Relaxed structures from a DFT study of one CO molecule in amorphous SiO2 of ordinary density, built by bond switching

They can include metastable forms, forms that only their symmetry keeps from distorting, and reference structures, such as a clean host or a free molecule. Many lattices were held, and may come from another functional. Learned potentials proposed many of the starting structures, and made any amorphous part.

A cell of the film with one added CO (1 C, 73 O and 36 Si atoms), relaxed in r2SCAN+rVV10:
110
Lattice="12.2998 -0.1893 0.2126 -0.1886 11.4573 0.0332 0.2144 0.0324 11.7593" pbc="T T T"
O 6.86 3.362 0.425
Si 1.797 5.142 0.371
O 5.414 11.362 0.372
O 2.473 6.597 0.567
O 6.725 9.048 0.638
O 8.172 -0.059 0.693
Si 9.785 -0.096 0.734
O 10.02 9.831 0.981
O 0.339 5.035 1.112
Si 6.124 7.598 1.076
Si 6.625 10.609 1.106
O 2.806 4.094 1.151
Si 10.548 8.328 1.153
O 4.618 7.797 1.616
Si 1.154 9.274 1.575
O 10.35 0.766 1.943
Si 3.171 7.169 1.921
O 11.995 8.392 1.876
O 9.567 7.518 2.135
O 1.22 10.797 2.144
O 7.016 6.999 2.282
O 2.214 8.376 2.415
O 6.285 10.667 2.681
O 11.317 3.01 2.78
Si 2.894 4.339 2.773
Si 12.271 4.296 2.816
O 3.296 5.916 2.968
Si 8.297 7.518 3.13
Si 10.948 1.502 3.223
O 1.379 4.076 3.303
Si 1.278 0.03 3.581
O 3.799 3.313 3.624
O 11.609 5.449 3.734
O 8.022 9.01 3.721
O 12.231 0.727 3.819
O 2.509 1.013 3.963
Si 6.873 10.099 4.074
O 9.795 1.513 4.327
O 8.559 6.535 4.368
O 1.015 10.242 4.635
Si 3.237 2.247 4.734
O 0.635 7.592 4.67
O 7.541 11.345 4.85
O 5.665 9.374 4.889
O 3.036 8.513 5.133
Si 12.048 6.091 5.161
Si 8.54 1.21 5.264
O 7.607 2.553 5.277
Si 1.437 8.838 5.304
O 4.505 1.691 5.595
O 2.211 3.009 5.734
O 0.611 5.204 5.8
Si 4.334 9.217 5.802
Si 9.105 6.3 5.868
O 10.704 6.528 5.953
O 8.828 4.747 6.229
O 3.784 10.68 6.186
Si 7.611 3.703 6.423
O 6.251 4.551 6.544
Si 1.141 3.889 6.561
Si 4.634 0.554 6.748
O 9.123 1.008 6.765
O 0.982 8.981 6.848
O 8.347 7.325 6.876
O 6.168 0.216 7.213
O 12.164 2.755 7.168
O 4.708 8.425 7.166
O 4.307 5.857 7.491
O 7.732 2.95 7.858
Si 5.381 4.735 7.895
O 7.68 9.67 7.94
O 3.747 0.969 8.035
O 1.827 4.349 7.963
Si 4.035 7.305 8.134
Si 8.748 1.737 8.176
Si 8.288 8.187 8.246
O 4.68 3.352 8.256
O 2.454 7.404 8.288
Si 1.283 8.494 8.348
Si 6.822 10.947 8.458
Si 11.632 2.242 8.612
O 11.969 0.672 8.815
O 10.052 2.417 8.814
O 9.751 8.131 8.91
O 8.039 0.586 9.062
Si 4.048 2.157 9.097
O 6.177 5.232 9.234
O 12.3 7.59 9.239
O 1.81 9.769 9.182
O 7.344 7.542 9.361
Si 1.615 3.802 9.47
O 4.736 7.395 9.597
O 5.765 10.566 9.629
O 2.666 2.608 9.784
O 12.394 3.068 9.788
Si 10.995 8.275 9.909
Si 6.149 6.683 9.972
O 11.289 9.843 9.981
Si 11.862 -0.096 10.23
O 5.122 1.599 10.173
O 1.868 4.949 10.558
Si 1.963 10.45 10.632
Si 5.141 0.047 10.655
O 1.002 0.132 10.767
O 3.424 11.057 10.793
O 10.676 0.525 11.144
C 7.701 3.092 11.286
O 10.779 7.698 11.418
O 6.33 6.614 11.572
O 1.759 9.331 11.771

A cell of the film with one added CO (1 C, 73 O and 36 Si atoms), relaxed in r2SCAN+rVV10:
110
Lattice="12.2998 -0.1893 0.2126 -0.1886 11.4573 0.0332 0.2144 0.0324 11.7593" pbc="T T T"
Si 1.797 5.143 0.381
O 5.392 11.361 0.372
O 2.464 6.602 0.578
O 6.71 9.056 0.637
O 8.157 -0.052 0.723
Si 9.77 -0.106 0.731
O 9.989 9.814 0.956
O 0.34 5.028 1.119
Si 6.123 7.597 1.066
Si 6.603 10.615 1.112
O 2.813 4.102 1.163
Si 10.569 8.335 1.169
O 4.624 7.781 1.628
Si 1.172 9.301 1.579
O 10.382 0.739 1.931
Si 3.168 7.175 1.929
O 12.002 8.448 1.911
O 9.593 7.518 2.15
O 1.259 10.831 2.128
O 7.039 6.989 2.251
O 2.226 8.396 2.418
O 6.242 10.668 2.685
O 11.316 2.999 2.778
Si 2.89 4.346 2.786
Si 12.27 4.285 2.82
O 3.275 5.926 2.984
Si 8.302 7.524 3.117
Si 10.959 1.486 3.216
O 1.377 4.063 3.31
Si 1.304 0.046 3.572
O 3.809 3.334 3.64
O 11.61 5.44 3.737
O 8.002 9.019 3.685
O 12.247 0.729 3.823
O 2.523 1.036 3.967
Si 6.856 10.099 4.067
O 9.793 1.494 4.308
O 8.551 6.556 4.371
O 1.065 10.244 4.61
Si 3.249 2.263 4.746
O 0.64 7.594 4.66
O 7.524 11.351 4.838
O 5.676 9.358 4.907
O 3.05 8.494 5.139
Si 8.533 1.213 5.244
Si 12.052 6.093 5.157
O 7.616 2.567 5.261
Si 1.455 8.837 5.286
O 10.436 9.897 5.259
O 4.514 1.695 5.601
O 2.224 3.022 5.749
O 0.612 5.21 5.803
Si 4.341 9.208 5.814
Si 9.106 6.317 5.866
O 10.708 6.537 5.944
O 8.822 4.766 6.226
O 3.792 10.677 6.176
Si 7.61 3.715 6.411
C 10.409 9.778 6.39
O 6.244 4.551 6.534
Si 1.142 3.897 6.568
Si 4.637 0.549 6.748
O 9.119 1.009 6.746
O 0.975 9.002 6.824
O 8.368 7.353 6.876
O 6.171 0.214 7.215
O 12.168 2.755 7.168
O 4.694 8.424 7.19
O 4.29 5.85 7.465
O 7.733 2.956 7.843
Si 5.361 4.727 7.879
O 3.742 0.955 8.033
O 1.816 4.36 7.974
O 7.701 9.689 7.959
Si 3.998 7.287 8.126
Si 8.748 1.741 8.154
O 4.66 3.34 8.225
O 2.412 7.385 8.238
Si 8.266 8.186 8.262
Si 1.255 8.488 8.32
Si 6.825 10.956 8.467
Si 11.629 2.241 8.61
O 11.945 0.667 8.804
O 10.046 2.426 8.801
O 9.674 8.044 9.025
O 8.037 0.608 9.06
Si 4.039 2.152 9.087
O 6.138 5.217 9.231
O 12.263 7.585 9.194
O 1.796 9.741 9.178
O 7.228 7.559 9.295
Si 1.608 3.8 9.476
O 4.653 7.349 9.611
O 5.767 10.574 9.635
O 2.658 2.603 9.776
O 12.388 3.061 9.791
Si 10.98 8.253 9.923
O 11.245 9.829 9.943
Si 6.09 6.67 9.961
Si 11.829 -0.116 10.212
O 5.115 1.605 10.167
O 1.867 4.942 10.569
Si 1.95 10.44 10.618
O 0.972 0.104 10.748
Si 5.128 0.054 10.651
O 3.407 11.064 10.766
O 10.648 0.509 11.13
O 10.855 7.689 11.446
O 6.315 6.622 11.556
O 1.765 9.332 11.772

A cell of the film with one added CO (1 C, 73 O and 36 Si atoms), relaxed in r2SCAN+rVV10:
110
Lattice="12.2998 -0.1893 0.2126 -0.1886 11.4573 0.0332 0.2144 0.0324 11.7593" pbc="T T T"
O 1.496 9.37 0.07
O 5.41 11.364 0.322
Si 1.723 5.223 0.371
O 2.359 6.693 0.586
O 6.71 9.059 0.626
O 8.177 -0.056 0.726
Si 9.793 -0.08 0.698
O 2.794 1.394 0.902
C 1.742 1.824 0.924
O 10.05 9.86 0.986
O 2.789 4.235 1.15
O 0.268 5.067 1.103
Si 6.065 7.623 1.051
Si 10.495 8.328 1.14
Si 6.607 10.623 1.088
O 4.556 7.852 1.575
Si 1.064 9.291 1.616
O 10.441 0.831 1.828
Si 3.111 7.244 1.926
O 11.947 8.319 1.857
O 9.481 7.551 2.112
O 1.022 10.791 2.233
O 6.935 7.006 2.267
O 2.172 8.45 2.454
O 6.218 10.677 2.655
O 11.249 3.066 2.829
Si 12.211 4.343 2.815
Si 2.849 4.428 2.779
O 3.256 6 2.986
Si 8.216 7.531 3.112
Si 10.884 1.538 3.186
O 1.332 4.149 3.292
O 3.735 3.358 3.602
Si 1.156 0.072 3.652
O 11.55 5.502 3.725
O 7.931 9.015 3.718
O 12.115 0.778 3.902
O 2.401 1.066 3.972
Si 6.774 10.099 4.058
O 9.621 1.482 4.16
O 8.494 6.545 4.344
Si 3.166 2.296 4.716
O 0.531 7.664 4.652
O 0.934 10.316 4.742
O 5.558 9.369 4.86
O 7.421 11.34 4.858
Si 8.443 1.214 5.196
O 7.517 2.559 5.233
Si 11.977 6.143 5.153
O 2.93 8.539 5.164
Si 1.338 8.877 5.341
O 4.436 1.722 5.562
O 2.172 3.087 5.724
O 0.561 5.274 5.797
Si 9.035 6.304 5.845
Si 4.245 9.238 5.802
O 10.629 6.556 5.949
O 8.784 4.739 6.173
O 3.72 10.713 6.172
Si 7.559 3.707 6.379
O 6.21 4.565 6.51
Si 1.095 3.955 6.554
Si 4.572 0.591 6.722
O 9.108 1.049 6.671
O 8.257 7.301 6.865
O 0.863 8.958 6.883
O 12.126 2.805 7.146
O 6.107 0.255 7.184
O 4.616 8.451 7.17
O 4.273 5.867 7.444
O 7.701 2.954 7.812
Si 5.35 4.756 7.865
O 7.635 9.69 7.856
O 3.682 1.012 8.006
O 1.774 4.401 7.963
Si 8.731 1.745 8.097
Si 3.955 7.296 8.107
O 4.66 3.374 8.245
O 2.366 7.331 8.23
Si 8.21 8.203 8.21
Si 1.198 8.417 8.355
Si 6.788 10.966 8.398
Si 11.603 2.26 8.58
O 11.934 0.684 8.75
O 10.018 2.426 8.769
O 9.668 8.128 8.887
O 8.029 0.592 8.983
Si 4.007 2.184 9.08
O 6.15 5.274 9.193
O 12.213 7.514 9.246
O 1.775 9.651 9.211
O 7.236 7.623 9.336
Si 1.567 3.844 9.467
O 4.635 7.38 9.581
O 5.761 10.576 9.587
O 2.639 2.665 9.776
O 12.358 3.072 9.771
Si 6.076 6.714 9.945
Si 10.919 8.258 9.88
O 11.274 9.819 9.892
Si 11.831 -0.116 10.149
O 5.067 1.595 10.15
Si 5.118 0.038 10.613
O 1.804 4.994 10.561
Si 1.938 10.418 10.609
O 0.985 0.118 10.665
O 3.418 10.987 10.709
O 10.634 0.484 11.059
O 10.686 7.719 11.397
O 6.263 6.643 11.546

A cell of the film with one added CO (1 C, 73 O and 36 Si atoms), relaxed in r2SCAN+rVV10:
110
Lattice="12.2998 -0.1893 0.2126 -0.1886 11.4573 0.0332 0.2144 0.0324 11.7593" pbc="T T T"
Si 1.819 5.106 0.391
O 5.462 11.321 0.392
O 2.496 6.561 0.589
O 8.221 -0.108 0.719
O 6.765 9.003 0.657
Si 9.833 -0.143 0.752
O 10.069 9.786 1.001
O 0.361 4.998 1.131
Si 6.161 7.555 1.099
Si 6.669 10.565 1.125
O 2.83 4.058 1.167
Si 10.581 8.276 1.165
O 4.651 7.754 1.628
Si 1.184 9.228 1.597
Si 3.204 7.131 1.939
O 12.032 8.325 1.881
O 10.414 0.723 1.951
O 9.596 7.473 2.149
O 1.229 10.749 2.174
O 7.044 6.962 2.315
O 2.25 8.339 2.439
Si -0.002 4.451 2.625
O 6.322 10.619 2.699
O 11.348 2.973 2.807
Si 2.921 4.301 2.79
O 3.33 5.876 2.985
Si 10.985 1.462 3.241
Si 8.333 7.476 3.154
O 1.407 4.043 3.322
O 3.827 3.271 3.638
Si 1.115 11.446 3.643
O 8.063 8.969 3.747
O 11.639 5.416 3.756
O 12.261 0.692 3.857
O 2.54 0.971 3.98
Si 6.907 10.053 4.094
O 9.813 1.467 4.324
O 8.6 6.495 4.393
Si 3.267 2.207 4.749
O 0.673 7.554 4.694
O 1.05 10.204 4.67
O 5.698 9.329 4.909
O 7.564 11.303 4.871
Si 12.082 6.055 5.184
O 3.073 8.473 5.157
Si 8.57 1.166 5.275
O 7.642 2.51 5.306
Si 1.476 8.798 5.332
O 4.535 1.653 5.611
O 2.242 2.97 5.75
O 0.64 5.162 5.819
Si 4.37 9.179 5.825
Si 9.145 6.26 5.894
O 10.743 6.497 5.977
O 8.878 4.703 6.245
O 3.82 10.643 6.208
Si 7.66 3.663 6.449
Si 1.172 3.848 6.58
O 6.301 4.511 6.573
Si 4.665 0.52 6.768
O 9.17 0.956 6.769
O 8.382 7.277 6.904
O 1.029 8.934 6.878
O 6.2 0.186 7.233
O 12.199 2.707 7.187
O 4.745 8.392 7.192
O 4.357 5.823 7.519
O 7.794 2.907 7.883
Si 5.429 4.699 7.921
O 7.691 9.622 7.949
O 1.859 4.309 7.981
O 3.78 0.938 8.055
Si 8.795 1.676 8.179
Si 4.084 7.27 8.164
O 4.723 3.319 8.28
O 2.503 7.364 8.329
Si 8.328 8.153 8.265
Si 1.328 8.45 8.379
Si 6.849 10.904 8.473
Si 11.678 2.186 8.63
O 12.023 0.619 8.835
O 10.095 2.344 8.839
O 9.8 8.154 8.907
O 0.041 7.732 9.048
O 8.078 0.537 9.072
Si 4.088 2.123 9.121
O 1.854 9.729 9.211
O 6.233 5.196 9.255
O 7.414 7.499 9.403
Si 1.649 3.764 9.489
O 0.129 3.211 9.595
O 4.799 7.362 9.619
O 5.798 10.529 9.649
O 2.707 2.579 9.807
Si 11.035 8.234 9.923
Si 6.207 6.643 9.998
O 11.366 9.792 10.03
O 5.162 1.564 10.195
C 9.686 5.033 10.226
Si 11.915 -0.139 10.257
O 1.888 4.915 10.577
Si 5.183 0.013 10.678
Si 2.007 10.415 10.658
O 1.055 0.106 10.793
O 3.467 11.021 10.821
O 10.718 0.478 11.157
O 9.349 4.515 11.179
O 10.796 7.649 11.427
O 6.378 6.566 11.6
O 1.801 9.298 11.798

A cell of the film with one added CO (1 C, 73 O and 36 Si atoms), relaxed in r2SCAN+rVV10:
110
Lattice="11.4736 -0.0579 0.1384 -0.0578 11.8644 0.1829 0.1383 0.1832 11.6445" pbc="T T T"
O 1.312 5.447 0.347
O 4.29 7.295 0.303
O 5.992 10.322 0.276
O 9.345 9.683 0.508
Si 4.945 3.144 0.719
O 6.524 2.841 0.769
O 9.513 4.339 0.752
Si 0.624 1.046 0.889
O 11.325 2.396 0.916
O 11.016 11.621 0.977
O 8.813 1.801 1.07
C 1.718 4.752 1.151
O 4.795 4.623 1.371
Si 9.916 2.938 1.471
O 4.126 2.042 1.589
O 2.148 8.298 1.586
Si 3.701 7.868 1.679
Si 10.227 10.387 1.654
Si 5.707 10.214 1.858
O 4.507 9.186 2.125
O 11.263 9.283 2.212
O 1.274 0.839 2.334
O 5.365 11.687 2.384
Si 1.195 8.938 2.731
O 6.964 9.647 2.685
Si 4.625 1.075 2.799
Si 4.862 5.407 2.798
O 3.85 6.661 2.757
O 9.255 10.88 2.866
O 10.13 3.208 3.035
O 6.344 6.008 3.188
O 1.904 10.258 3.343
O 3.409 0.545 3.72
O 5.645 1.934 3.701
O 8.909 5.424 3.715
Si 8.165 9.982 3.684
Si 1.86 11.833 3.709
O 1.011 7.801 3.858
O 4.47 4.337 3.967
Si 10.106 4.401 4.11
O 8.895 8.595 4.135
O 11.465 5.288 4.184
Si 7.413 5.485 4.298
Si 5.511 3.26 4.606
O 6.962 3.968 4.664
Si 0.407 6.691 4.848
O 1.044 0.178 4.863
O 7.638 10.655 5.085
O 10.825 9.923 5.279
O 9.856 3.657 5.513
Si 9.808 8.663 5.482
O 9.996 0.544 5.655
O 7.472 6.302 5.711
O 10.564 7.269 5.716
O 1.439 6.337 6.021
Si 11.191 11.359 5.955
O 5.053 2.801 6.079
O 7.438 1.762 6.354
Si 8.848 1.019 6.724
O 8.848 9.014 6.744
Si 7.762 10.211 6.67
O 5.336 0.289 6.822
Si 5.928 1.777 6.975
Si 9.8 3.645 7.118
Si 7.484 5.775 7.251
O 3.659 6.328 7.323
O 6.351 9.781 7.323
O 0.118 11.084 7.339
Si 2.077 6.652 7.458
O 8.307 11.475 7.548
O 8.609 4.648 7.556
O 6.026 5.156 7.56
O 9.554 2.129 7.667
O 11.247 4.081 7.661
O 3.791 10.188 7.728
O 1.974 8.222 7.835
Si 5.251 10.83 7.921
Si 4.605 5.429 8.259
O 7.734 6.994 8.265
O 5.752 2.215 8.541
O 3.864 4.029 8.493
O 1.387 5.789 8.654
Si 2.833 9.305 8.679
Si 0.41 11.111 8.92
Si 0.389 4.547 8.96
O 0.662 0.804 9.113
O 3.21 1.644 9.197
Si 4.4 2.739 9.291
O 1.746 10.293 9.35
O 5.602 11.224 9.462
O 1.179 3.316 9.657
O 4.786 6.138 9.701
O 3.851 8.612 9.732
Si 1.716 1.792 9.821
Si 7.862 7.277 9.848
O 10.648 10.396 9.836
O 10.587 4.925 9.999
O 9.113 8.257 10.108
O 8.049 10.613 10.102
Si 4.89 7.577 10.419
O 6.47 7.97 10.35
O 8.467 3.266 10.468
Si 9.35 9.788 10.546
O 8.175 5.888 10.629
Si 6.711 11.302 10.642
O 4.629 3.197 10.822
Si 9.223 4.679 10.832
O 7.171 0.95 10.896
O 1.867 1.32 11.366
Si 7.808 2.259 11.581

A cell of the film with one added CO (1 C, 73 O and 36 Si atoms), relaxed in r2SCAN+rVV10:
110
Lattice="11.4736 -0.0579 0.1384 -0.0578 11.8644 0.1829 0.1383 0.1832 11.6445" pbc="T T T"
O 4.306 7.325 0.311
O 5.978 10.337 0.275
O 9.33 9.701 0.499
Si 4.93 3.157 0.716
O 9.498 4.36 0.737
O 6.512 2.867 0.776
Si 0.612 1.064 0.879
O 11.327 2.423 0.917
C 1.152 5.332 0.941
O 10.996 11.644 0.973
O 8.81 1.826 1.055
O 4.752 4.63 1.374
Si 9.912 2.965 1.46
O 4.11 2.052 1.585
O 2.14 8.309 1.575
Si 10.214 10.404 1.645
Si 3.696 7.888 1.681
Si 5.697 10.23 1.858
O 4.491 9.211 2.134
O 11.252 9.297 2.192
O 1.271 0.85 2.32
O 5.364 11.706 2.384
Si 1.178 8.945 2.719
O 6.954 9.658 2.681
Si 4.613 1.087 2.795
Si 4.846 5.423 2.795
O 3.837 6.679 2.757
O 9.244 10.89 2.862
O 10.114 3.226 3.026
O 6.332 6.017 3.174
O 1.886 10.265 3.336
O 3.398 0.549 3.713
O 5.626 1.953 3.698
O 8.898 5.442 3.712
Si 8.154 9.993 3.681
Si 1.847 11.841 3.698
O 0.983 7.806 3.84
O 4.452 4.357 3.969
Si 10.089 4.412 4.109
O 8.883 8.605 4.134
O 11.45 5.284 4.218
Si 7.399 5.5 4.289
Si 5.495 3.279 4.605
O 6.946 3.985 4.659
Si 0.394 6.703 4.848
O 1.029 0.192 4.85
O 7.626 10.668 5.081
O 10.811 9.938 5.269
O 9.817 3.653 5.502
Si 9.798 8.677 5.481
O 9.986 0.558 5.657
O 7.45 6.32 5.701
O 10.556 7.287 5.721
Si 11.18 11.371 5.947
O 1.444 6.368 6.01
O 5.038 2.816 6.077
O 7.423 1.775 6.347
Si 8.834 1.035 6.721
O 8.839 9.032 6.742
Si 7.75 10.227 6.667
O 5.321 0.303 6.819
Si 5.915 1.791 6.97
Si 9.776 3.659 7.106
Si 7.467 5.795 7.242
O 3.651 6.351 7.332
O 6.34 9.797 7.322
O 0.114 11.087 7.327
O 8.593 4.67 7.548
Si 2.069 6.672 7.454
O 8.293 11.491 7.545
O 11.226 4.102 7.637
O 6.013 5.173 7.56
O 9.534 2.147 7.668
O 3.781 10.2 7.732
O 1.961 8.239 7.84
Si 5.24 10.846 7.921
Si 4.596 5.448 8.266
O 7.719 7.017 8.251
O 5.741 2.23 8.536
O 3.853 4.048 8.497
O 1.367 5.802 8.638
Si 2.822 9.319 8.683
Si 0.372 4.558 8.937
Si 0.4 11.123 8.91
O 0.652 0.817 9.093
O 3.199 1.66 9.187
Si 4.39 2.753 9.287
O 1.734 10.308 9.352
O 5.589 11.243 9.462
O 1.156 3.323 9.628
O 4.785 6.156 9.707
O 3.833 8.624 9.74
Si 1.702 1.806 9.803
Si 7.851 7.302 9.833
O 10.635 10.417 9.828
O 10.577 4.937 9.989
O 9.102 8.283 10.092
O 8.037 10.643 10.101
O 6.463 7.998 10.337
Si 4.885 7.597 10.421
O 8.441 3.289 10.458
Si 9.336 9.812 10.537
O 8.166 5.913 10.613
Si 6.696 11.324 10.644
O 4.625 3.201 10.819
Si 9.207 4.697 10.818
O 7.147 0.973 10.903
O 1.849 1.334 11.349
Si 7.792 2.283 11.58
O 2.026 5.44 11.722

A cell of the film with one added CO (1 C, 73 O and 36 Si atoms), relaxed in r2SCAN+rVV10:
110
Lattice="11.4736 -0.0579 0.1384 -0.0578 11.8644 0.1829 0.1383 0.1832 11.6445" pbc="T T T"
O 4.287 7.26 0.303
O 6.021 10.322 0.296
O 9.341 9.688 0.501
Si 4.945 3.126 0.721
O 9.529 4.358 0.745
O 6.532 2.871 0.779
Si 0.621 1.052 0.891
O 11.346 2.415 0.92
O 10.993 11.637 1.01
O 8.827 1.824 1.074
O 4.74 4.592 1.385
Si 9.936 2.96 1.468
O 4.145 1.997 1.577
O 2.133 8.274 1.575
Si 3.685 7.845 1.668
Si 10.21 10.385 1.661
Si 5.712 10.186 1.871
O 4.491 9.172 2.096
O 11.251 9.279 2.203
O 1.293 0.855 2.329
O 5.384 11.653 2.424
Si 1.185 8.931 2.718
O 6.95 9.594 2.707
Si 4.637 1.05 2.805
Si 4.847 5.391 2.801
O 3.84 6.649 2.759
O 9.226 10.853 2.874
O 10.138 3.222 3.034
O 6.334 5.988 3.178
O 1.9 10.259 3.305
O 3.416 0.528 3.724
O 5.646 1.93 3.699
O 8.904 5.431 3.713
Si 8.149 9.948 3.703
Si 1.864 11.828 3.696
O 0.994 7.808 3.855
O 4.462 4.33 3.983
Si 10.105 4.413 4.11
O 11.466 5.293 4.191
O 8.892 8.569 4.156
Si 7.406 5.48 4.294
Si 5.511 3.252 4.611
O 6.959 3.962 4.665
O 1.047 0.164 4.85
Si 0.413 6.696 4.853
O 5.21 8.47 5.079
O 7.63 10.629 5.105
C 4.078 8.503 5.172
O 10.818 9.92 5.272
O 9.848 3.664 5.51
Si 9.813 8.654 5.497
O 10.007 0.549 5.648
O 7.467 6.295 5.708
O 10.577 7.267 5.739
Si 11.193 11.353 5.946
O 1.455 6.337 6.015
O 5.054 2.783 6.081
O 7.445 1.757 6.352
Si 8.86 1.022 6.719
Si 7.775 10.205 6.693
O 5.354 0.275 6.836
O 8.863 9.009 6.765
Si 5.938 1.768 6.978
Si 9.803 3.652 7.114
Si 7.482 5.771 7.249
O 3.67 6.319 7.322
O 0.123 11.071 7.328
O 6.384 9.784 7.393
Si 2.088 6.651 7.454
O 8.332 11.478 7.55
O 8.618 4.658 7.562
O 6.03 5.136 7.554
O 9.56 2.136 7.662
O 11.254 4.084 7.65
O 3.816 10.18 7.75
O 1.987 8.217 7.845
Si 5.27 10.833 7.959
Si 4.614 5.417 8.258
O 7.711 6.996 8.262
O 5.759 2.21 8.542
O 3.868 4.021 8.498
O 1.398 5.785 8.649
Si 2.84 9.301 8.689
Si 0.398 4.543 8.95
Si 0.415 11.11 8.908
O 0.665 0.806 9.088
O 3.213 1.635 9.197
Si 4.405 2.727 9.292
O 1.751 10.296 9.346
O 5.596 11.245 9.499
O 1.183 3.311 9.648
O 4.803 6.133 9.693
Si 1.715 1.786 9.812
Si 7.859 7.287 9.841
O 3.846 8.604 9.751
O 10.655 10.402 9.835
O 10.6 4.929 9.993
O 9.104 8.277 10.087
O 8.056 10.645 10.104
Si 4.893 7.567 10.423
O 6.47 7.973 10.36
O 8.472 3.279 10.47
Si 9.35 9.804 10.539
O 8.19 5.902 10.621
Si 6.72 11.319 10.666
O 4.639 3.177 10.823
Si 9.235 4.69 10.826
O 7.169 0.968 10.925
O 1.851 1.299 11.353
Si 7.815 2.281 11.594

A cell of the film with one added CO (1 C, 73 O and 36 Si atoms), relaxed in r2SCAN+rVV10:
110
Lattice="11.4736 -0.0579 0.1384 -0.0578 11.8644 0.1829 0.1383 0.1832 11.6445" pbc="T T T"
O 4.324 7.337 0.294
O 6.033 10.375 0.269
O 9.384 9.719 0.497
Si 4.982 3.196 0.716
O 6.562 2.899 0.785
O 9.545 4.394 0.766
Si 0.653 1.094 0.877
O 11.374 2.456 0.925
O 11.03 11.679 0.971
O 8.857 1.855 1.067
O 4.806 4.671 1.369
Si 9.96 2.991 1.475
O 4.156 2.093 1.581
O 2.17 8.318 1.574
Si 10.256 10.434 1.645
Si 3.729 7.91 1.667
Si 5.731 10.262 1.847
O 4.521 9.243 2.097
O 11.299 9.34 2.209
O 1.312 0.869 2.316
O 5.393 11.737 2.373
Si 1.229 8.975 2.72
O 6.978 9.687 2.684
Si 4.655 1.124 2.789
Si 4.904 5.461 2.791
O 3.9 6.72 2.758
O 9.273 10.918 2.854
O 10.163 3.246 3.043
O 6.394 6.051 3.169
O 1.959 10.29 3.321
O 3.44 0.592 3.713
O 5.677 1.982 3.691
O 8.957 5.474 3.712
Si 8.186 10.022 3.675
Si 1.899 11.863 3.688
O 1.039 7.853 3.86
O 4.519 4.394 3.965
O 0.034 5.39 4.039
Si 10.149 4.447 4.109
O 8.914 8.633 4.125
Si 7.457 5.531 4.285
Si 5.558 3.31 4.594
O 7.011 4.011 4.649
O 1.076 0.191 4.84
Si 0.436 6.737 4.844
O 7.668 10.699 5.078
O 1.947 3.166 5.22
O 10.844 9.957 5.27
O 9.9 3.708 5.516
Si 9.827 8.698 5.472
O 10.042 0.59 5.65
O 7.506 6.348 5.7
O 10.585 7.305 5.705
Si 11.224 11.388 5.944
O 1.46 6.387 6.026
O 5.101 2.853 6.069
C 1.973 2.67 6.243
O 7.481 1.806 6.345
Si 8.891 1.063 6.716
O 8.869 9.05 6.735
Si 7.793 10.256 6.662
O 5.372 0.342 6.815
Si 5.972 1.827 6.968
Si 9.823 3.694 7.119
Si 7.508 5.82 7.24
O 3.681 6.372 7.319
O 6.383 9.834 7.321
O 0.158 11.115 7.326
O 6.047 5.207 7.539
Si 2.103 6.704 7.459
O 8.349 11.517 7.537
O 8.621 4.685 7.551
O 9.594 2.174 7.662
O 11.257 4.155 7.674
O 3.826 10.245 7.726
O 2.009 8.276 7.833
Si 5.286 10.886 7.918
Si 4.634 5.477 8.251
O 7.76 7.034 8.259
O 5.796 2.269 8.532
O 3.9 4.074 8.49
O 1.416 5.844 8.66
Si 2.87 9.358 8.675
Si 0.449 11.161 8.908
Si 0.42 4.6 8.968
O 0.703 0.856 9.088
O 3.261 1.687 9.21
Si 4.445 2.786 9.288
O 1.783 10.344 9.348
O 5.642 11.284 9.457
O 1.216 3.365 9.646
O 4.827 6.19 9.689
O 3.888 8.662 9.726
Si 1.755 1.84 9.802
Si 7.898 7.331 9.839
O 10.686 10.453 9.829
O 10.633 4.981 10.025
O 9.147 8.318 10.08
O 8.091 10.682 10.102
O 6.507 8.023 10.344
Si 4.927 7.627 10.412
O 8.499 3.329 10.475
Si 9.387 9.845 10.534
O 8.219 5.952 10.633
Si 6.749 11.364 10.64
O 4.689 3.25 10.814
Si 9.26 4.738 10.845
O 7.2 1.013 10.9
O 1.888 1.358 11.347
Si 7.844 2.318 11.588
